Relaxed structures: I4/mmm Bi2O2Se(103) on R-3m NaInSe2(10-14)

2 cells of Bi2O2Se(103) on 2 of NaInSe2(10-14), with [010] along [1-210]; the film is strained by +2.5% and −1.8% in the plane and +0.5% along its normal. The learned potential PET-MAD placed the film on the substrate, for up to three pairs of terminations. DFT then relaxed up to 6 Å on each side of the interface, with the rest of the substrate held and the rest of the film rigid, and the same atoms of each slab alone.

The strained slab of I4/mmm Bi2O2Se(103) alone (32 Bi, 32 O and 16 Se atoms), relaxed in r2SCAN+rVV10:
80
Lattice="3.9795 0 0 0 16.5758 0 0 0 34.56" pbc="T T F"
O 1.127 4.349 6.753
O 2.854 12.637 6.753
Bi 1.123 2.174 7.34
Bi 2.859 10.462 7.34
Bi 3.436 5.27 7.606
Se 0.875 8.047 7.606
Bi 0.545 13.557 7.606
Se 3.104 16.335 7.605
O 3.106 3.067 8.141
O 0.876 11.353 8.142
O 1.072 1.891 9.538
O 2.908 10.178 9.538
Bi 2.953 7.903 10.001
Bi 1.026 16.191 10.001
Se 0.839 5.318 10.143
Se 3.142 13.606 10.143
Bi 3.095 2.718 10.409
Bi 0.885 11.005 10.409
O 3.05 0.535 10.943
O 0.93 8.823 10.943
O 2.985 7.519 12.347
O 0.995 15.806 12.347
Bi 2.986 5.245 12.913
Bi 0.996 13.533 12.913
Se 0.994 2.717 13.045
Se 2.983 11.005 13.045
Bi 2.988 0.128 13.173
Bi 0.998 8.416 13.173
O 0.995 6.172 13.742
O 2.985 14.46 13.742
O 2.985 4.888 15.171
O 0.995 13.176 15.171
Bi 2.986 2.614 15.738
Bi 0.996 10.902 15.738
Se 0.994 0.086 15.869
Se 2.983 8.374 15.869
Bi 0.998 5.785 15.998
Bi 2.988 14.073 15.998
O 0.995 3.542 16.566
O 2.985 11.83 16.566
O 2.985 2.257 17.996
O 0.995 10.545 17.996
Bi 0.996 8.272 18.562
Bi 2.986 16.559 18.562
Se 2.983 5.744 18.694
Se 0.994 14.031 18.694
Bi 0.998 3.154 18.822
Bi 2.988 11.442 18.822
O 0.995 0.911 19.39
O 2.985 9.199 19.39
O 0.995 7.914 20.82
O 2.985 16.202 20.82
Bi 0.996 5.641 21.387
Bi 2.986 13.929 21.387
Se 2.983 3.113 21.518
Se 0.994 11.401 21.518
Bi 0.998 0.524 21.647
Bi 2.988 8.812 21.647
O 2.985 6.568 22.215
O 0.995 14.856 22.215
O 0.982 5.256 23.612
O 2.972 13.544 23.612
Bi 0.927 3.056 24.133
Bi 2.917 11.344 24.133
Se 3.107 0.513 24.389
Se 1.117 8.801 24.389
Bi 2.951 6.164 24.569
Bi 0.961 14.451 24.569
O 2.945 3.91 25.015
O 0.956 12.198 25.015
O 0.91 2.733 26.419
O 2.9 11.021 26.419
Bi 0.555 0.488 26.919
Se 0.984 6.098 26.933
Bi 2.545 8.776 26.919
Se 2.974 14.386 26.933
Bi 2.867 3.582 27.215
Bi 0.877 11.87 27.215
O 2.868 1.433 27.781
O 0.878 9.721 27.781
